Relaxed structures from a DFT study of (bis(trimethylsilyl)amido)diethylindium adsorbed on α-cristobalite SiO2(101) with 4.9 single silanols per nm²

They can include metastable forms and reference structures, such as a clean host or a free molecule. Learned potentials proposed many of the starting structures, and made any amorphous part.

A slab (C10H44InNO64Si34), relaxed in r2SCAN+rVV10 with the first 40 atoms held:
154
Lattice="12.8567 0 0 -2.0524 12.6918 0 0 0 32" pbc="T T F"
H 7.08 2.814 5
H 3.353 5.987 5
H -0.375 9.16 5
H 8.755 12.333 5
H 1.73 0.184 5.474
H 10.859 3.357 5.474
H 7.132 6.53 5.474
H 3.405 9.703 5.474
O 5.86 1.102 6.332
O 2.133 4.275 6.332
O 11.262 7.448 6.332
O 7.535 10.621 6.332
Si 6.589 2.542 6.355
Si 2.862 5.715 6.355
Si -0.866 8.888 6.355
Si 8.264 12.061 6.355
Si 2.254 0.294 6.843
O 9.267 0.518 6.773
Si 11.383 3.467 6.843
O 5.539 3.691 6.773
Si 7.656 6.64 6.843
O 1.812 6.864 6.773
Si 3.929 9.813 6.843
O 10.941 10.037 6.773
O 0 2.816 6.898
O 9.129 5.989 6.898
O 5.402 9.162 6.898
O 1.675 12.335 6.898
Si 5.232 0.017 7.345
O 2.383 1.84 7.29
Si 1.505 3.19 7.345
O 11.512 5.013 7.29
Si 10.634 6.363 7.345
O 7.785 8.186 7.29
Si 6.907 9.536 7.345
O 4.058 11.358 7.29
O 7.806 2.577 7.414
O 4.078 5.75 7.414
O 0.351 8.923 7.414
O 9.48 12.096 7.414
Si 10.78 11.237 7.846
Si 9.106 1.718 7.855
O 10.406 2.676 7.863
Si 5.379 4.893 7.854
O 6.679 5.851 7.862
Si 1.649 8.062 7.855
O 2.95 9.021 7.864
O -0.777 12.198 7.863
O 5.27 0.664 8.82
O 1.496 3.831 8.828
O 10.636 7.019 8.816
O 6.918 10.178 8.824
O 10.617 10.631 9.335
O 8.934 1.137 9.355
O 5.214 4.327 9.36
O 1.48 7.484 9.365
Si 4.532 0.471 10.231
O 9.148 5.393 10.247
O 5.37 8.558 10.207
Si 6.184 9.96 10.236
O 1.632 11.783 10.202
O -0.02 2.287 10.315
Si 0.817 3.67 10.283
Si 9.943 6.806 10.251
O 3.532 1.699 10.519
O 5.163 11.173 10.543
O -0.158 4.916 10.601
O 8.905 8.004 10.572
Si 10.607 11.221 10.844
O 9.789 12.605 10.845
Si 8.955 1.676 10.887
Si 5.262 4.86 10.893
Si 1.514 8.06 10.88
O 0.703 9.45 10.923
O 8.13 3.06 10.959
O 4.416 6.231 10.998
Si 0.763 11.007 11.332
O 5.648 0.434 11.402
Si 11.956 1.435 11.383
O 10.439 1.991 11.433
O 1.995 3.653 11.393
Si 8.263 4.615 11.37
O 6.756 5.2 11.404
O 11.096 6.839 11.378
Si 4.518 7.795 11.364
O 3.006 8.366 11.417
O 7.301 9.944 11.404
O -0.759 11.536 11.39
Si 3.3 2.761 11.722
Si 8.645 9.104 11.732
Si 4.923 12.257 11.724
O 8.248 0.555 11.823
O 4.595 3.725 11.834
Si -0.453 5.97 11.8
O 9.888 10.132 11.798
O 0.813 7.011 11.909
O 8.909 4.879 12.835
O 5.164 8.13 12.818
O 1.406 11.3 12.801
O 12.578 1.536 12.868
H -0.799 9.341 12.924
H 2.361 11.197 12.923
H 0.674 1.611 13
H 9.857 4.735 12.965
H 6.111 7.998 12.966
O 2.961 1.97 13.102
O 4.562 11.495 13.117
O -0.746 5.217 13.177
O 8.3 8.387 13.151
H 3.4 1.13 13.273
H 2.388 5.253 13.314
H 5.045 10.695 13.349
H 8.845 7.662 13.476
H 11.067 8.29 13.887
C -1.018 9.057 13.951
H -0.375 5.557 14.084
H 3.245 9.08 14.229
C 2.864 5.407 14.285
H 3.303 6.409 14.288
H 10.476 10.715 14.31
H 3.694 4.699 14.356
In 0.773 8.114 14.706
H 0.469 3.108 14.841
C -1.487 10.268 14.754
H -0.72 11.045 14.787
H 10.045 6.087 14.931
C 2.724 8.933 15.178
N 0.264 6.135 15.445
H 2.005 10.985 15.407
H 2.049 2.68 15.499
H 10.065 7.716 15.639
C 1.167 3.305 15.659
Si 1.66 5.108 15.688
H 3.301 8.196 15.738
H 11.121 10.01 15.787
C 10.191 6.654 15.854
C 2.594 10.245 15.953
H 3.573 10.692 16.149
H 9.392 6.366 16.541
H 0.691 2.985 16.587
Si -0.999 6.277 16.639
H 2.11 10.099 16.922
H 11.323 3.88 17.022
C 2.536 5.484 17.305
H -0.478 8.65 17.279
H 3.436 4.87 17.401
H 2.845 6.531 17.365
C 11.626 4.72 17.651
C -0.582 7.693 17.806
H -0.338 4.422 18.202
H 1.907 5.276 18.173
H 0.355 7.508 18.335
H 10.829 4.891 18.38
H 11.491 7.841 18.554

A slab (C10H44InNO64Si34), relaxed in r2SCAN+rVV10 with the first 40 atoms held:
154
Lattice="12.8567 0 0 -2.0524 12.6918 0 0 0 32" pbc="T T F"
H 7.08 2.814 5
H 3.353 5.987 5
H -0.375 9.16 5
H 8.755 12.333 5
H 1.73 0.184 5.474
H 10.859 3.357 5.474
H 7.132 6.53 5.474
H 3.405 9.703 5.474
O 5.86 1.102 6.332
O 2.133 4.275 6.332
O 11.262 7.448 6.332
O 7.535 10.621 6.332
Si 6.589 2.542 6.355
Si 2.862 5.715 6.355
Si -0.866 8.888 6.355
Si 8.264 12.061 6.355
Si 2.254 0.294 6.843
O 9.267 0.518 6.773
Si 11.383 3.467 6.843
O 5.539 3.691 6.773
Si 7.656 6.64 6.843
O 1.812 6.864 6.773
Si 3.929 9.813 6.843
O 10.941 10.037 6.773
O 0 2.816 6.898
O 9.129 5.989 6.898
O 5.402 9.162 6.898
O 1.675 12.335 6.898
Si 5.232 0.017 7.345
O 2.383 1.84 7.29
Si 1.505 3.19 7.345
O 11.512 5.013 7.29
Si 10.634 6.363 7.345
O 7.785 8.186 7.29
Si 6.907 9.536 7.345
O 4.058 11.358 7.29
O 7.806 2.577 7.414
O 4.078 5.75 7.414
O 0.351 8.923 7.414
O 9.48 12.096 7.414
Si 5.377 4.893 7.848
Si 1.649 8.063 7.849
Si 9.103 1.719 7.859
O 10.41 2.67 7.866
O 6.68 5.847 7.864
O 2.952 9.019 7.864
Si 10.783 11.237 7.851
O -0.776 12.197 7.864
O 5.244 0.677 8.816
O 1.526 3.841 8.819
O 10.678 7.013 8.817
O 6.906 10.167 8.832
O 5.178 4.311 9.34
O 1.44 7.462 9.331
O 10.617 10.647 9.345
O 8.912 1.176 9.38
O 0.133 2.142 10.242
O 9.235 5.32 10.193
Si 4.637 0.432 10.287
Si 0.874 3.583 10.265
Si 10.005 6.746 10.251
O 5.484 8.555 10.346
Si 6.294 9.954 10.31
O 1.839 11.688 10.291
O -0.167 4.763 10.622
O 8.962 7.925 10.589
O 3.602 1.617 10.66
O 5.321 11.191 10.669
Si 9.422 1.393 10.902
Si 5.68 4.541 10.861
Si 1.958 7.656 10.852
Si -1.734 10.83 10.874
O 3.421 7.009 11.043
O 10.896 0.786 11.124
O 7.151 3.911 11.072
O -0.245 10.266 11.107
O 5.826 6.103 11.226
O 2.113 9.22 11.21
O 9.531 2.951 11.314
Si 8.68 4.324 11.347
O -1.669 12.396 11.266
O 5.846 0.502 11.356
Si 12.457 1.105 11.371
O 2.038 3.621 11.384
O 11.158 6.764 11.385
Si 4.936 7.444 11.397
O 7.506 9.96 11.381
Si 1.307 10.607 11.383
Si 8.792 9.051 11.746
Si 3.364 2.78 11.764
O 4.634 3.775 11.828
Si -0.376 5.91 11.752
O 0.906 6.892 11.818
O 10.107 9.992 11.809
Si 5.069 12.302 11.82
O 8.422 0.614 11.931
O -0.173 1.761 12.848
O 8.847 5.076 12.789
O 4.987 7.998 12.915
O 1.543 11.205 12.876
H 8.992 11.915 13.079
H 0.741 1.748 13.168
O 2.98 2.147 13.214
H 9.71 4.979 13.216
O -0.721 5.228 13.19
H 8.643 7.377 13.213
O 8.487 8.328 13.169
H 2.456 11.152 13.195
O 4.748 11.605 13.225
H 6.256 2.063 13.28
H 5.825 8.31 13.274
H -0.263 4.415 13.425
H 3.559 1.498 13.626
H 7.856 10.834 13.846
H 10.46 3.049 13.899
H 7.539 3.005 14.027
C 8.574 11.629 14.043
H 5.008 12.051 14.114
C 6.55 2.576 14.198
H 5.862 3.417 14.324
H 10.258 10.354 14.532
In 9.494 0.673 14.652
C 10.152 2.73 14.897
H 4.433 0.183 14.995
C 9.681 11.165 14.985
H 9.327 3.368 15.218
H 5.21 9.667 15.24
H 10.382 11.969 15.222
H 6.964 9.824 15.384
N 7.555 0.118 15.476
H 12.162 2.18 15.541
Si 6.464 1.456 15.692
H 4.009 1.741 15.744
C 4.679 0.878 15.806
C 11.331 2.81 15.867
C 6.024 9.906 15.93
H 9.285 10.785 15.93
H 11.71 3.834 15.953
H 4.45 0.362 16.738
H 6.031 9.142 16.712
Si 5.74 11.588 16.7
H 11.055 2.489 16.875
C 6.875 2.464 17.218
H 7.899 2.845 17.175
H 8.134 12.234 17.182
H 6.208 3.327 17.305
H 3.397 11.012 17.326
C 7.217 12.08 17.76
C 4.276 11.389 17.852
H 6.779 1.882 18.137
H 9.059 0.319 18.295
H 3.995 12.307 18.371
H 7.451 11.315 18.506
H 4.539 10.65 18.615

A slab (C10H44InNO64Si34), relaxed in r2SCAN+rVV10 with the first 40 atoms held:
154
Lattice="12.8567 0 0 -2.0524 12.6918 0 0 0 32" pbc="T T F"
H 7.08 2.814 5
H 3.353 5.987 5
H -0.375 9.16 5
H 8.755 12.333 5
H 1.73 0.184 5.474
H 10.859 3.357 5.474
H 7.132 6.53 5.474
H 3.405 9.703 5.474
O 5.86 1.102 6.332
O 2.133 4.275 6.332
O 11.262 7.448 6.332
O 7.535 10.621 6.332
Si 6.589 2.542 6.355
Si 2.862 5.715 6.355
Si -0.866 8.888 6.355
Si 8.264 12.061 6.355
Si 2.254 0.294 6.843
O 9.267 0.518 6.773
Si 11.383 3.467 6.843
O 5.539 3.691 6.773
Si 7.656 6.64 6.843
O 1.812 6.864 6.773
Si 3.929 9.813 6.843
O 10.941 10.037 6.773
O 0 2.816 6.898
O 9.129 5.989 6.898
O 5.402 9.162 6.898
O 1.675 12.335 6.898
Si 5.232 0.017 7.345
O 2.383 1.84 7.29
Si 1.505 3.19 7.345
O 11.512 5.013 7.29
Si 10.634 6.363 7.345
O 7.785 8.186 7.29
Si 6.907 9.536 7.345
O 4.058 11.358 7.29
O 7.806 2.577 7.414
O 4.078 5.75 7.414
O 0.351 8.923 7.414
O 9.48 12.096 7.414
Si 5.372 4.889 7.848
Si 10.784 11.242 7.848
Si 9.105 1.718 7.855
O 10.407 2.675 7.863
O 6.678 5.844 7.867
Si 1.65 8.064 7.853
O 2.955 9.017 7.864
O -0.772 12.196 7.864
O 5.271 0.689 8.804
O 1.549 3.843 8.816
O 10.634 6.989 8.838
O 6.91 10.146 8.844
O 5.134 4.292 9.329
O 8.928 1.134 9.353
O 1.445 7.497 9.351
O 10.616 10.678 9.354
Si 4.631 0.391 10.246
O 0.105 2.153 10.194
O 1.883 11.62 10.194
Si 0.887 3.572 10.254
O 9.221 5.329 10.298
Si 10.017 6.736 10.308
O 5.525 8.491 10.349
Si 6.296 9.914 10.317
O 3.549 1.535 10.602
O -0.135 4.768 10.603
O 9.007 7.944 10.692
O 5.284 11.114 10.688
Si 5.662 4.439 10.849
Si 9.432 1.338 10.881
Si 1.964 7.659 10.877
Si -1.702 10.896 10.866
O 7.139 3.811 10.976
O 3.433 7.009 11.044
O 10.911 0.73 11.098
O -0.226 10.293 11.08
O 5.808 0.469 11.346
Si 12.449 1.131 11.348
O 9.548 2.902 11.26
O 5.792 5.995 11.268
O 2.113 9.214 11.292
O -1.606 12.455 11.268
O 2.05 3.568 11.379
Si 8.646 4.239 11.358
O 11.202 6.754 11.406
Si 4.968 7.378 11.383
O 7.5 9.95 11.404
Si 1.328 10.622 11.353
Si 3.346 2.672 11.742
O 4.641 3.64 11.82
Si -0.343 5.877 11.768
O 0.931 6.874 11.84
Si 8.843 9.135 11.77
O 10.132 10.095 11.829
Si 5.046 12.292 11.78
O 8.405 0.55 11.852
O -0.192 1.858 12.794
O 1.551 11.362 12.789
O 8.646 4.851 12.855
O 5.2 8.012 12.865
H 2.452 11.322 13.145
H 0.698 1.787 13.166
O 2.987 1.956 13.16
O -0.633 5.143 13.185
O 4.596 11.693 13.218
H 3.322 1.062 13.294
H -0.409 4.207 13.255
H 9.473 4.915 13.344
O 8.713 8.559 13.304
H -0.343 9.327 13.54
H 8.29 11.665 13.534
H 5.183 7.402 13.611
H 7.861 8.198 13.583
H 5.176 11.133 13.75
H 10.984 0.47 14.186
H 10.739 11.454 14.228
H 6.826 6.232 14.252
C 8.697 12.124 14.44
H 0.922 8.546 14.479
C -0.047 9.053 14.555
H 11.617 7.25 14.652
H 6.661 10.335 14.671
H 9.856 6.128 14.842
C 9.925 11.384 14.958
H 0.117 9.989 15.096
C -1.105 8.173 15.216
H 5.244 9.41 15.206
H 7.893 12.151 15.178
C 6.555 6.11 15.306
H 6.298 5.056 15.435
In 9.85 9.228 15.365
H 5.658 6.698 15.533
C 6.001 10.134 15.52
H 9.3 4.678 15.701
C 9.518 5.744 15.806
H 5.494 11.06 15.806
H 10.304 11.863 15.867
H -0.798 7.873 16.222
Si 7.989 6.631 16.426
N 8.192 8.339 16.38
H 10.358 5.846 16.497
Si 7.014 9.448 16.962
H 8.544 11.418 17.279
H 5.2 7.873 17.715
C 7.816 10.871 17.88
H 7.795 4.852 18.121
C 7.653 5.936 18.137
C 5.753 8.713 18.141
H 7.063 11.588 18.218
H 5.023 9.489 18.389
H 6.642 6.129 18.493
H 8.334 10.494 18.765
H 8.351 6.349 18.87
H 6.207 8.378 19.075

A slab (C10H44InNO64Si34), relaxed in r2SCAN+rVV10 with the first 40 atoms held:
154
Lattice="12.8567 0 0 -2.0524 12.6918 0 0 0 32" pbc="T T F"
H 7.08 2.814 5
H 3.353 5.987 5
H -0.375 9.16 5
H 8.755 12.333 5
H 1.73 0.184 5.474
H 10.859 3.357 5.474
H 7.132 6.53 5.474
H 3.405 9.703 5.474
O 5.86 1.102 6.332
O 2.133 4.275 6.332
O 11.262 7.448 6.332
O 7.535 10.621 6.332
Si 6.589 2.542 6.355
Si 2.862 5.715 6.355
Si -0.866 8.888 6.355
Si 8.264 12.061 6.355
Si 2.254 0.294 6.843
O 9.267 0.518 6.773
Si 11.383 3.467 6.843
O 5.539 3.691 6.773
Si 7.656 6.64 6.843
O 1.812 6.864 6.773
Si 3.929 9.813 6.843
O 10.941 10.037 6.773
O 0 2.816 6.898
O 9.129 5.989 6.898
O 5.402 9.162 6.898
O 1.675 12.335 6.898
Si 5.232 0.017 7.345
O 2.383 1.84 7.29
Si 1.505 3.19 7.345
O 11.512 5.013 7.29
Si 10.634 6.363 7.345
O 7.785 8.186 7.29
Si 6.907 9.536 7.345
O 4.058 11.358 7.29
O 7.806 2.577 7.414
O 4.078 5.75 7.414
O 0.351 8.923 7.414
O 9.48 12.096 7.414
Si 9.108 1.721 7.849
Si 5.377 4.889 7.848
Si 10.775 11.238 7.849
O 10.407 2.679 7.862
O 6.676 5.85 7.865
Si 1.653 8.066 7.858
O 2.955 9.021 7.864
O -0.774 12.187 7.865
O 5.276 0.659 8.821
O 1.528 3.838 8.822
O 10.669 7.009 8.822
O 6.877 10.155 8.838
O 8.947 1.144 9.347
O 5.184 4.279 9.329
O 10.528 10.665 9.337
O 1.494 7.513 9.373
O 9.172 5.382 10.229
O 1.762 11.685 10.212
Si 4.599 0.41 10.259
O 0.099 2.17 10.251
Si 0.876 3.591 10.273
Si 9.986 6.78 10.26
Si 6.264 9.981 10.318
O 5.488 8.559 10.414
O 3.555 1.603 10.566
O -0.137 4.801 10.619
O 8.987 8.007 10.58
O 5.269 11.198 10.669
Si 11.069 10.86 10.85
Si 9.436 1.394 10.872
Si 5.674 4.475 10.858
Si 1.935 7.727 10.919
O -0.318 10.215 10.972
O 10.894 0.761 11.143
O 7.155 3.887 11.091
O 9.574 2.968 11.206
O 5.768 6.05 11.205
O 3.402 7.116 11.219
O -1.644 12.421 11.235
O 2.044 9.288 11.321
Si 1.191 10.661 11.33
O 5.741 0.449 11.399
Si 12.448 1.115 11.38
O 2.045 3.609 11.392
Si 8.688 4.309 11.35
O 11.139 6.773 11.396
Si 4.965 7.422 11.438
O 7.477 10.029 11.385
Si 3.348 2.708 11.733
Si 8.764 9.121 11.735
O 8.363 0.668 11.83
O 4.64 3.679 11.809
Si -0.388 5.925 11.76
O 0.872 6.937 11.849
O 10.063 10.077 11.85
Si 5.045 12.353 11.798
O 8.868 4.973 12.826
O 1.294 11.44 12.755
O -0.165 1.769 12.85
O 5.231 7.905 12.991
O 3.001 1.954 13.133
O 8.352 8.397 13.133
H 3.342 1.056 13.238
H 0.746 1.736 13.175
H 9.749 4.914 13.215
O -0.729 5.223 13.187
H 6.169 8.038 13.214
H 3.346 5.349 13.35
O 4.777 11.743 13.267
H -0.295 4.389 13.394
H 8.79 7.583 13.399
H 1.679 10.929 13.484
H 5.509 11.432 13.809
H 3.15 9.839 13.883
H 5.638 4.948 14.317
H 1.583 9.082 14.264
C 3.509 5.402 14.428
H 5.989 9.683 14.466
H 4.635 3.545 14.659
C 2.567 9.343 14.666
C 4.745 4.615 14.854
H 2.605 5.005 14.9
H 7.322 6.652 14.942
In 3.662 7.488 14.992
H 7.517 10.23 15.168
C 6.503 9.901 15.404
H 8.682 7.465 15.749
H 2.013 11.187 15.731
H 4.956 4.742 15.919
C 7.666 7.083 15.887
C 2.47 10.208 15.921
H 5.973 10.721 15.9
H 3.456 10.389 16.351
H 7.714 6.257 16.603
Si 6.5 8.401 16.554
N 4.914 7.789 16.698
H 1.871 9.727 16.697
H 2.512 5.634 17.152
H 1.827 7.269 17.198
C 2.465 6.557 17.734
H 8.269 9.336 17.995
Si 4.174 7.244 18.146
C 7.239 9.01 18.167
H 5.228 4.993 18.332
H 6.686 9.864 18.565
H 1.938 6.321 18.663
H 7.267 8.24 18.94
C 5.126 5.861 18.988
H 3.378 9.456 18.966
H 6.132 6.177 19.272
C 3.913 8.611 19.405
H 4.857 8.987 19.803
H 4.619 5.532 19.899
H 3.324 8.245 20.25

A slab (H16O64Si32), relaxed in r2SCAN+rVV10 with the first 40 atoms held:
112
Lattice="12.8567 0 0 -2.0524 12.6918 0 0 0 25" pbc="T T F"
H 7.08 2.814 5
H 3.353 5.987 5
H -0.375 9.16 5
H 8.755 12.333 5
H 1.73 0.184 5.474
H 10.859 3.357 5.474
H 7.132 6.53 5.474
H 3.405 9.703 5.474
O 5.86 1.102 6.332
O 2.133 4.275 6.332
O 11.262 7.448 6.332
O 7.535 10.621 6.332
Si 6.589 2.542 6.355
Si 2.862 5.715 6.355
Si -0.866 8.888 6.355
Si 8.264 12.061 6.355
Si 2.254 0.294 6.843
O 9.267 0.518 6.773
Si 11.383 3.467 6.843
O 5.539 3.691 6.773
Si 7.656 6.64 6.843
O 1.812 6.864 6.773
Si 3.929 9.813 6.843
O 10.941 10.037 6.773
O 0 2.816 6.898
O 9.129 5.989 6.898
O 5.402 9.162 6.898
O 1.675 12.335 6.898
Si 5.232 0.017 7.345
O 2.383 1.84 7.29
Si 1.505 3.19 7.345
O 11.512 5.013 7.29
Si 10.634 6.363 7.345
O 7.785 8.186 7.29
Si 6.907 9.536 7.345
O 4.058 11.358 7.29
O 7.806 2.577 7.414
O 4.078 5.75 7.414
O 0.351 8.923 7.414
O 9.48 12.096 7.414
Si 9.105 1.719 7.854
O 10.407 2.675 7.863
Si 5.377 4.892 7.854
O 6.679 5.848 7.862
Si 1.65 8.065 7.854
O 2.952 9.021 7.862
Si 10.78 11.238 7.854
O -0.775 12.194 7.862
O 5.252 0.65 8.827
O 1.525 3.825 8.826
O 10.654 6.998 8.826
O 6.926 10.17 8.827
O 8.927 1.149 9.358
O 5.199 4.321 9.358
O 1.471 7.496 9.359
O 10.601 10.669 9.359
O 0.001 2.202 10.234
O 9.129 5.377 10.235
O 5.401 8.549 10.237
O 1.675 11.72 10.238
Si 4.544 0.429 10.253
Si 0.816 3.603 10.251
Si 9.946 6.776 10.252
Si 6.218 9.948 10.253
O 3.526 1.641 10.567
O -0.202 4.814 10.565
O 8.929 7.989 10.566
O 5.202 11.162 10.568
Si 8.962 1.682 10.89
Si 5.234 4.853 10.891
Si 1.506 8.026 10.892
Si 10.637 11.2 10.892
O 8.131 3.059 11
O 4.402 6.23 11.001
O 0.675 9.403 11.005
O 9.805 12.577 11.004
O 5.685 0.426 11.401
Si 11.969 1.451 11.374
O 10.458 2.017 11.397
O 1.958 3.6 11.398
Si 8.241 4.624 11.374
O 6.729 5.189 11.399
O 11.087 6.773 11.4
Si 4.513 7.795 11.376
O 3.001 8.36 11.4
O 7.359 9.944 11.402
Si 0.786 10.968 11.377
O -0.725 11.535 11.4
Si 3.28 2.731 11.74
Si -0.448 5.903 11.74
Si 8.683 9.077 11.741
Si 4.957 12.252 11.742
O 8.283 0.553 11.832
O 4.555 3.723 11.831
O 0.827 6.895 11.832
O 9.957 10.07 11.832
O -0.26 1.786 12.835
O 8.871 4.955 12.835
O 5.141 8.123 12.838
O 1.414 11.3 12.839
H 0.684 1.643 12.988
H 9.816 4.817 12.985
H 6.085 7.986 12.989
H 2.359 11.167 12.989
O 2.922 1.984 13.139
O -0.806 5.151 13.136
O 8.33 8.327 13.139
O 4.602 11.505 13.141
H 3.383 1.17 13.367
H -0.35 4.332 13.357
H 8.793 7.513 13.365
H 5.065 10.692 13.369

The free adsorbate (C10H28InNSi2), relaxed in r2SCAN+rVV10:
42
C10H28InNSi2
In 0.537 1.469 -0.432
C 2.814 3.502 0.378
C 2.296 2.097 0.672
H 3.7 3.74 0.974
H 3.09 3.621 -0.671
H 2.064 4.265 0.6
H 3.061 1.342 0.466
H 2.039 1.98 1.729
C -1.951 1.467 -2.284
C -0.69 2.284 -2.026
H -2.507 1.845 -3.148
H -2.629 1.493 -1.428
H -1.723 0.416 -2.47
H -0.928 3.324 -1.789
H -0.052 2.313 -2.914
C 1.705 -1.032 -2.029
Si 0.807 -1.733 -0.523
C 2.112 -2.394 0.652
C -0.26 -3.171 -1.077
N -0.109 -0.459 0.148
Si -1.378 -0.479 1.29
C -1.69 1.315 1.791
C -2.978 -1.178 0.608
C -0.945 -1.454 2.831
H 2.304 -1.797 -2.53
H 2.407 -0.233 -1.761
H 1.004 -0.636 -2.771
H 2.721 -3.173 0.187
H 2.782 -1.596 0.981
H 1.653 -2.821 1.546
H -1.034 -2.847 -1.776
H 0.338 -3.944 -1.567
H -0.76 -3.639 -0.225
H -2.51 1.393 2.509
H -0.813 1.763 2.27
H -1.975 1.941 0.937
H -2.86 -2.229 0.332
H -3.784 -1.12 1.345
H -3.301 -0.641 -0.286
H -0.027 -1.082 3.293
H -1.743 -1.405 3.576
H -0.787 -2.51 2.594
